Relaxed surfaces of MoReSi2 (P21)

Miller indices refer to the conventional cell with roughly a = 4.8 Å, b = 4.8 Å, c = 4.8 Å, beta = 90.1°. A slab's termination, or an adsorbate's site, needn't be the most stable one. Unless it was free, the lattice is the bulk crystal's, which may come from another functional.

A (100) slab (6 Mo, 6 Re and 12 Si atoms), relaxed in r2SCAN:
24
Lattice="4.8073 0 0 0 4.8163 0 0 0 27.6583" pbc="T T F"
Si 0.808 3.999 7.294
Re 3.154 3.129 7.611
Si 2.744 0.769 8.14
Mo 0.458 1.663 8.337
Mo 4.221 4.202 9.595
Si 1.871 3.124 9.815
Si 4.38 1.671 10.685
Re 1.91 0.648 10.806
Re 3.027 3.069 12.069
Si 0.499 4.108 12.164
Si 2.946 0.749 13.098
Mo 0.606 1.776 13.155
Mo 4.356 4.184 14.503
Si 2.015 3.157 14.561
Si 4.463 1.699 15.495
Re 1.934 0.661 15.59
Re 3.051 3.056 16.852
Si 0.582 4.079 16.973
Si 3.09 0.716 17.843
Mo 0.74 1.794 18.063
Mo 4.504 4.072 19.322
Si 2.217 3.177 19.518
Re 1.807 0.721 20.048
Si 4.153 1.591 20.364

A (101) slab (6 Mo, 6 Re and 12 Si atoms), relaxed in r2SCAN:
24
Lattice="4.8163 0 0 0 6.7669 0 0 0 24.4004" pbc="T T F"
Si 1.891 0.027 7.341
Si 0.625 4.764 7.899
Re 4.265 0.158 8.112
Mo 3.014 4.356 8.685
Mo 0.623 2.409 8.841
Si 3.086 1.966 9.472
Re 1.815 6.7 9.85
Si 4.149 5.911 10.312
Si 1.599 4.166 10.66
Re 4.114 3.417 11.314
Si 0.719 1.546 11.392
Mo 3.063 0.855 12.045
Mo 0.655 5.929 12.356
Si 3.127 5.238 13.008
Re 1.706 3.368 13.086
Si 4.007 2.619 13.74
Si 1.741 0.873 14.088
Re 4.224 0.085 14.551
Si 0.677 4.818 14.928
Mo 3.031 4.375 15.56
Mo 0.605 2.428 15.715
Re 1.857 6.626 16.288
Si 3.033 2.02 16.502
Si 4.299 6.757 17.059

A (10-2) slab (10 Mo, 10 Re and 20 Si atoms), relaxed in r2SCAN:
40
Lattice="4.8163 0 0 0 10.7729 0 0 0 23.7808" pbc="T T F"
Si 1.772 1.693 7.38
Mo 0.935 6.757 7.368
Si 0.511 9.359 7.468
Re 1.661 4.148 7.698
Si 3.987 5.006 7.709
Si 3.402 7.636 7.663
Re 4.132 2.513 7.934
Mo 2.973 10.287 7.943
Mo 0.575 0.349 9.349
Re 1.814 8.4 9.458
Si 1.657 5.887 9.555
Si 3.072 1.237 9.767
Si 0.716 3.022 9.763
Re 4.142 6.68 9.948
Mo 3.067 3.983 10.03
Si 4.136 9.188 10.059
Si 1.652 10.148 11.52
Re 1.78 1.885 11.663
Mo 0.642 4.632 11.655
Si 0.74 7.31 11.769
Si 3.149 5.58 12.011
Re 4.188 0.233 12.118
Mo 3.05 8.258 12.126
Si 4.06 2.742 12.261
Si 1.727 3.702 13.722
Re 1.734 6.21 13.833
Mo 0.659 8.907 13.751
Si 0.664 0.881 14.014
Si 3.124 9.868 14.018
Si 4.066 7.003 14.226
Re 4.222 4.49 14.323
Mo 2.984 1.768 14.432
Mo 0.565 2.603 15.838
Re 1.724 10.377 15.847
Si 0.994 5.254 16.118
Si 1.579 7.884 16.072
Re 4.069 8.742 16.083
Si 2.919 3.531 16.313
Si 4.181 0.424 16.401
Mo 3.343 6.133 16.413

A (010) slab (6 Mo, 6 Re and 12 Si atoms), relaxed in r2SCAN with the first 8 atoms held:
24
Lattice="4.8073 0 0 0.0385 4.801 0 0 0 27.7221" pbc="T T F"
Mo 0.578 4.154 12.106
Si 4.346 1.674 12.19
Si 2.904 4.043 13.126
Re 1.861 1.738 13.208
Mo 4.267 0.647 14.514
Si 0.499 3.127 14.598
Si 1.941 0.758 15.534
Re 2.984 3.063 15.616
Si 4.41 2.013 7.313
Mo 0.474 4.398 7.502
Si 2.832 3.907 8.244
Re 1.965 1.63 8.433
Mo 4.248 0.584 9.592
Si 0.534 3.066 9.769
Si 1.969 0.78 10.755
Re 3.019 3.115 10.816
Mo 0.57 4.14 16.888
Si 4.354 1.695 17.002
Si 2.91 4.197 17.87
Re 1.83 1.837 18.084
Mo 4.405 0.702 19.323
Si 0.59 3.169 19.856
Re 2.995 2.902 20.039
Si 2.013 0.466 20.315

A (001) slab (6 Mo, 6 Re and 12 Si atoms), relaxed in r2SCAN with the first 8 atoms held:
24
Lattice="4.8012 0 0 0 4.8163 0 0 0 27.6989" pbc="T T F"
Mo 0.72 0.653 12.097
Si 1.747 3.145 12.168
Si 3.208 0.737 13.116
Mo 4.235 3.061 13.187
Re 1.83 4.162 14.49
Si 0.85 1.673 14.577
Si 4.144 4.081 15.514
Re 3.164 1.754 15.602
Si 1.687 2.812 7.368
Mo 0.771 0.441 7.535
Si 3.217 0.874 8.241
Mo 4.124 3.162 8.355
Re 1.808 4.238 9.61
Si 0.779 1.76 9.798
Si 4.097 4.074 10.704
Re 3.108 1.741 10.817
Mo 0.736 0.706 16.881
Si 1.771 3.151 16.936
Si 3.216 0.637 17.899
Mo 4.313 2.974 18.071
Re 1.735 4.072 19.237
Si 0.864 1.56 19.683
Re 3.246 1.933 20.094
Si 4.1 4.366 20.336

A (011) slab (16 Mo, 16 Re and 32 Si atoms), relaxed in r2SCAN with the first 24 atoms held:
64
Lattice="6.8049 0 0 0.0544 9.6022 0 0 0 28.1896" pbc="T T F"
Mo 1.798 0.594 11.727
Si 6.657 3.99 11.731
Mo 1.825 5.395 11.727
Si 6.685 8.792 11.731
Re 5.978 1.681 12.513
Re 6.005 6.482 12.513
Mo 4.292 4.095 12.657
Mo 4.319 8.896 12.657
Si 3.617 1.611 13.438
Re 1.671 3 13.427
Si 3.645 6.412 13.438
Re 1.698 7.801 13.427
Si 0.877 0.691 14.095
Si 0.904 5.492 14.095
Si 6 3.059 14.467
Si 6.027 7.86 14.467
Mo 5.207 0.575 15.13
Si 3.261 3.971 15.133
Mo 5.234 5.376 15.13
Si 3.289 8.772 15.133
Re 2.582 1.661 15.916
Re 2.609 6.462 15.916
Mo 0.896 4.076 16.059
Mo 0.923 8.877 16.059
Si 5.388 2.998 7.604
Si 5.57 7.826 7.58
Si 0.747 6.381 7.676
Mo 5.334 5.39 8.345
Mo 5.311 0.573 8.369
Si 3.221 4.022 8.486
Si 3.251 8.878 8.495
Re 2.525 1.64 9.233
Mo 0.761 4.158 9.194
Re 2.624 6.459 9.169
Mo 0.774 8.875 9.163
Si 0.204 1.635 9.954
Re 5.021 2.985 10.106
Si 0.215 6.449 10.109
Re 5.023 7.807 10.089
Si 4.289 0.687 10.675
Si 4.338 5.465 10.674
Si 2.561 3.114 11.075
Si 2.581 7.899 11.072
Si 0.274 6.358 16.84
Si 0.24 1.579 16.851
Re 5.156 3.03 16.863
Re 5.168 7.766 16.853
Si 4.346 0.705 17.45
Si 4.304 5.493 17.479
Si 2.657 3.142 17.76
Si 2.631 7.854 17.843
Si 6.638 8.955 18.502
Mo 1.958 0.625 18.556
Mo 1.879 5.387 18.627
Si 6.607 4.093 18.72
Re 6.064 6.594 19.226
Re 5.976 1.705 19.266
Mo 4.283 8.889 19.412
Mo 4.196 4.082 19.463
Re 1.603 2.644 19.88
Re 1.44 7.673 19.943
Si 3.676 6.517 20.204
Si 3.773 1.691 20.315
Si 0.625 0.354 20.767

A (110) slab (16 Mo, 16 Re and 32 Si atoms), relaxed in r2SCAN with the first 24 atoms held:
64
Lattice="6.8006 0 0 -0.0544 9.6144 0 0 0 28.1809" pbc="T T F"
Si 5.731 0.416 11.751
Re 0.888 1.789 11.753
Si 5.704 5.223 11.751
Re 0.861 6.597 11.753
Re 5.042 2.897 12.515
Re 5.015 7.705 12.515
Mo 3.36 0.482 12.665
Mo 3.333 5.289 12.665
Mo 0.719 4.195 13.448
Mo 0.692 9.002 13.448
Si 2.702 2.804 13.463
Si 2.675 7.612 13.463
Si 6.733 1.864 14.09
Si 6.706 6.671 14.09
Si 5.03 4.26 14.481
Si 5.003 9.067 14.481
Si 2.32 0.397 15.152
Re 4.278 1.77 15.154
Si 2.293 5.204 15.152
Re 4.251 6.577 15.154
Re 1.631 2.878 15.915
Re 1.604 7.685 15.915
Mo 6.749 0.463 16.066
Mo 6.722 5.27 16.066
Si 4.601 9.028 7.562
Si 5.011 4.09 7.725
Si 6.601 7.712 7.74
Si 2.327 0.558 8.449
Si 2.381 5.298 8.386
Re 4.497 6.573 8.443
Re 4.482 1.735 8.466
Re 1.747 7.712 9.131
Mo 6.653 0.52 9.176
Re 1.733 2.94 9.216
Mo 6.734 5.392 9.18
Si 6.197 2.897 9.946
Mo 4.109 4.179 10.107
Mo 4.087 8.977 10.095
Si 6.167 7.696 10.171
Si 3.371 1.843 10.682
Si 3.353 6.631 10.669
Si 1.62 4.327 11.097
Si 1.604 9.118 11.064
Si 6.085 7.566 16.815
Si 6.109 2.764 16.869
Mo 4.176 4.212 16.865
Mo 4.132 8.971 16.875
Si 3.356 1.874 17.46
Si 3.297 6.665 17.477
Si 1.646 4.322 17.797
Si 1.593 9.065 17.879
Si 5.694 0.525 18.539
Re 0.98 1.809 18.607
Re 0.892 6.609 18.573
Si 5.682 5.294 18.717
Re 4.984 2.924 19.233
Re 5.083 7.738 19.174
Mo 3.337 0.459 19.419
Mo 3.266 5.19 19.445
Mo 0.653 3.896 19.982
Si 2.702 7.659 20.06
Mo 0.423 8.885 20.07
Si 2.804 2.814 20.312
Si 6.405 1.595 20.781

A (10-1) slab (8 Mo, 8 Re and 16 Si atoms), relaxed in r2SCAN with the first 12 atoms held:
32
Lattice="4.8163 0 0 0 6.8214 0 0 0 27.4402" pbc="T T F"
Mo 3.061 3.334 11.704
Si 1.673 5.319 11.715
Re 4.162 5.952 12.468
Re 1.754 0.861 12.619
Si 4.081 1.494 13.372
Mo 0.653 3.479 13.383
Si 3.145 4.257 14.057
Si 0.737 5.962 14.413
Si 1.673 1.904 15.099
Mo 3.061 6.741 15.087
Re 4.162 2.537 15.852
Re 1.754 4.267 16.002
Si 3.754 4.325 7.599
Si 0.616 6.308 7.6
Mo 3.013 6.611 8.314
Si 1.721 1.941 8.499
Re 4.144 2.517 9.129
Re 1.773 4.353 9.23
Si 4.119 4.893 10.028
Mo 0.608 0.11 10.063
Si 3.089 0.824 10.631
Si 0.756 2.592 11.038
Si 4.051 4.879 16.738
Mo 0.679 6.82 16.787
Si 3.185 0.835 17.398
Si 0.804 2.584 17.732
Mo 3.141 3.255 18.564
Si 1.832 5.328 18.591
Re 4.276 5.897 19.104
Re 1.732 0.913 19.273
Mo 0.428 3.592 19.895
Si 4.134 1.333 20.128

A (102) slab (10 Mo, 10 Re and 20 Si atoms), relaxed in r2SCAN:
40
Lattice="4.8163 0 0 0 10.704 0 0 0 23.8575" pbc="T T F"
Si 0.643 8.154 7.331
Si 1.859 0.09 7.441
Si 4.098 1.914 7.419
Si 2.96 4.831 7.602
Re 1.747 2.742 7.684
Mo 0.511 5.661 7.697
Mo 3.028 7.334 7.82
Re 4.192 10.118 8.034
Mo 0.601 1.268 9.491
Re 1.782 9.286 9.534
Si 0.778 3.808 9.605
Mo 3.163 2.969 9.83
Si 1.726 6.639 9.75
Si 4.138 8.4 9.82
Re 4.204 5.647 9.984
Si 3.093 0.474 10.13
Si 0.733 10.236 11.618
Re 1.765 4.974 11.659
Si 1.681 2.331 11.788
Mo 0.635 7.719 11.755
Si 4.089 4.042 12.07
Mo 3.043 9.358 12.103
Re 4.174 1.399 12.199
Si 3.141 6.842 12.239
Si 0.684 5.899 13.727
Re 1.796 0.726 13.873
Mo 0.755 3.404 14.027
Si 1.729 8.677 14.037
Si 4.134 10.439 14.107
Si 3.186 2.565 14.252
Re 4.19 7.791 14.324
Mo 3.009 5.105 14.367
Re 1.784 6.959 15.823
Mo 0.62 9.744 16.038
Mo 2.919 0.713 16.161
Re 4.155 3.631 16.174
Si 0.552 1.542 16.256
Si 1.69 4.46 16.439
Si 4.267 6.283 16.417
Si 3.051 8.923 16.526

A (021) slab (10 Mo, 10 Re and 20 Si atoms), relaxed in r2SCAN with the first 10 atoms held:
40
Lattice="4.8012 0 0 -0.0771 10.7532 0 0 0 23.8541" pbc="T T F"
Si 3.131 2.063 10.105
Si 0.773 1.176 11.596
Re 1.714 6.668 11.63
Mo 0.605 9.392 11.727
Si 1.67 3.99 11.833
Si 4.028 5.715 12.016
Re 3.087 0.297 12.128
Mo 4.158 3.041 12.215
Si 3.092 8.518 12.258
Si 0.735 7.631 13.749
Si 3.102 6.441 7.334
Si 0.614 9.708 7.409
Si 1.912 1.864 7.453
Re 1.589 4.567 7.548
Si 3.932 3.834 7.644
Mo 0.643 7.145 7.627
Mo 4.253 1.074 7.941
Re 2.994 8.848 7.892
Re 1.822 0.185 9.467
Mo 0.612 2.865 9.48
Si 0.775 5.412 9.614
Si 1.642 8.288 9.741
Si 4.077 10.058 9.777
Re 3.145 4.547 10.026
Mo 4.126 7.287 9.952
Re 1.784 2.372 13.801
Mo 0.667 5.088 13.89
Si 1.681 10.439 14.02
Si 4.148 1.394 14.081
Si 3.129 4.26 14.338
Re 3.027 6.741 14.283
Mo 4.159 9.497 14.446
Re 1.762 8.768 15.811
Mo 0.701 0.844 16.002
Re 3.19 2.452 16.138
Si 0.874 3.36 16.095
Si 1.557 6.266 16.209
Si 4.188 7.766 16.322
Mo 4.059 5.193 16.425
Si 3.069 0.008 16.534

A (210) slab (10 Mo, 10 Re and 20 Si atoms), relaxed in r2SCAN with the first 10 atoms held:
40
Lattice="4.8073 0 0 0.0385 10.7628 0 0 0 23.8454" pbc="T T F"
Si 1.98 0.982 10.11
Si 4.385 0.074 11.587
Mo 0.617 5.565 11.62
Mo 4.344 8.298 11.705
Si 0.538 2.877 11.813
Si 2.943 4.603 11.977
Re 1.938 9.955 12.098
Re 3.023 1.938 12.21
Si 2.018 7.435 12.259
Si 4.423 6.526 13.735
Si 4.276 8.606 7.332
Si 0.752 0.707 7.407
Mo 0.356 3.387 7.365
Mo 4.4 6.106 7.557
Si 2.655 2.48 7.66
Si 2.06 5.187 7.852
Re 1.908 7.698 7.903
Re 3.103 10.682 8.025
Mo 4.282 1.809 9.449
Mo 0.691 9.843 9.435
Si 4.396 4.347 9.481
Si 0.535 7.177 9.724
Si 3.024 8.904 9.769
Re 1.917 3.485 9.954
Re 3.029 6.205 10.038
Mo 0.588 1.259 13.844
Mo 4.405 4.011 13.934
Si 0.651 9.273 14.018
Si 2.942 0.288 14.051
Si 2.028 3.139 14.218
Re 1.896 5.681 14.245
Re 3.125 8.406 14.422
Mo 0.75 7.569 15.866
Mo 4.4 10.491 15.933
Re 2.067 1.395 16.128
Re 3.033 4.049 16.191
Si 4.564 2.208 16.336
Si 0.612 4.97 16.294
Si 3.177 6.621 16.268
Si 1.973 9.689 16.425

A (111) slab (8 Mo, 8 Re and 16 Si atoms), relaxed in r2SCAN with the first 14 atoms held:
32
Lattice="6.7669 0 0 3.3878 5.9017 0 0 0 25.3521" pbc="T T F"
Re 6.854 2.016 10.974
Mo 4.236 3.373 10.984
Re 6.706 4.982 10.994
Si 4.909 0.889 11.788
Si 8.651 3.84 11.788
Si 4.227 5.653 11.801
Mo 2.557 1.492 12.495
Si 5.954 3.449 12.857
Re 6.706 1.051 13.778
Re 3.475 3.988 13.758
Mo 7.624 5.344 13.767
Si 4.227 1.722 14.585
Si 8.297 2.86 14.571
Si 5.272 5.811 14.571
Si 9.143 5.288 7.357
Mo 0.884 1.188 8.179
Re 3.536 0.16 8.408
Re 3.274 3.041 8.423
Si 5.352 1.885 8.901
Si 7.621 3.637 8.855
Si 4.971 4.781 8.926
Mo 9.329 5.438 9.804
Si 2.457 1.515 10.116
Mo 5.956 3.46 15.305
Si 9.34 5.449 15.535
Re 3.466 0.109 16.529
Re 3.305 3.019 16.544
Mo 0.915 1.392 16.599
Si 7.692 3.747 17.24
Si 5.246 1.826 17.275
Si 4.919 4.814 17.311
Mo 9.387 5.434 17.838

A (11-1) slab (8 Mo, 8 Re and 16 Si atoms), relaxed in r2SCAN with the first 14 atoms held:
32
Lattice="6.8049 0 0 -3.3817 5.9002 0 0 0 25.277" pbc="T T F"
Si 1.544 0.832 10.751
Si -0.814 2.673 10.78
Si 1.927 3.804 10.774
Mo 5.984 0.383 11.569
Mo 3.517 1.981 11.559
Re -0.019 4.944 11.566
Si -2.495 4.392 12.45
Re 0.892 2.416 12.827
Si 2.595 0.695 13.549
Si 5.336 1.826 13.542
Si 1.571 4.754 13.52
Mo 0.121 0.004 14.327
Re 3.39 2.967 14.335
Mo -0.794 4.305 14.337
Re 4.221 0.394 7.619
Si -1.507 5.77 8.002
Si 4.941 2.732 8.08
Si 2.614 4.669 8.051
Mo 2.519 2.326 8.745
Mo 0.15 3.962 8.732
Re -0.071 1.039 8.79
Si 4.273 0.481 9.841
Re 4.29 4.383 10.051
Si 0.972 2.559 15.208
Re 4.3 0.448 15.476
Si -1.467 5.696 16.281
Si 4.957 2.774 16.385
Si 2.596 4.568 16.435
Re 0.003 1.084 16.837
Mo 2.589 2.091 17.091
Mo 0.2 4.063 17.063
Si 4.6 0.567 17.914

A (201) slab (10 Mo, 10 Re and 20 Si atoms), relaxed in r2SCAN:
40
Lattice="4.8163 0 0 0 10.7122 0 0 0 26.5672" pbc="T T F"
Si 1.807 0.703 7.609
Re 4.145 1.065 8.378
Mo 0.716 3.165 8.456
Si 0.546 9.668 8.677
Si 3.118 3.354 9.069
Si 1.732 5.599 9.482
Mo 2.971 9.469 9.634
Re 1.823 1.451 10.03
Re 4.191 5.163 10.278
Mo 0.63 7.839 10.321
Si 4.128 0.721 10.77
Si 3.099 7.388 11.044
Si 0.707 3.393 11.099
Si 1.642 9.961 11.606
Mo 3.066 2.902 11.874
Re 1.801 5.562 11.987
Re 4.142 9.406 12.417
Mo 0.665 1.39 12.663
Si 4.121 5.089 12.777
Si 0.758 7.62 12.98
Si 3.167 1.038 13.588
Si 1.712 3.568 13.79
Mo 3.073 7.267 13.904
Re 1.734 9.963 14.15
Re 4.209 3.095 14.581
Mo 0.657 5.756 14.693
Si 4.05 9.409 14.961
Si 0.691 1.27 15.523
Si 3.115 5.265 15.469
Si 1.72 7.936 15.797
Mo 3.038 0.819 16.246
Re 1.782 3.495 16.29
Re 4.231 7.206 16.537
Mo 0.563 9.901 16.933
Si 4.14 3.058 17.085
Si 0.71 5.304 17.498
Si 2.954 9.702 17.891
Mo 3.124 5.492 18.111
Re 1.737 7.593 18.189
Si 4.215 7.955 18.959
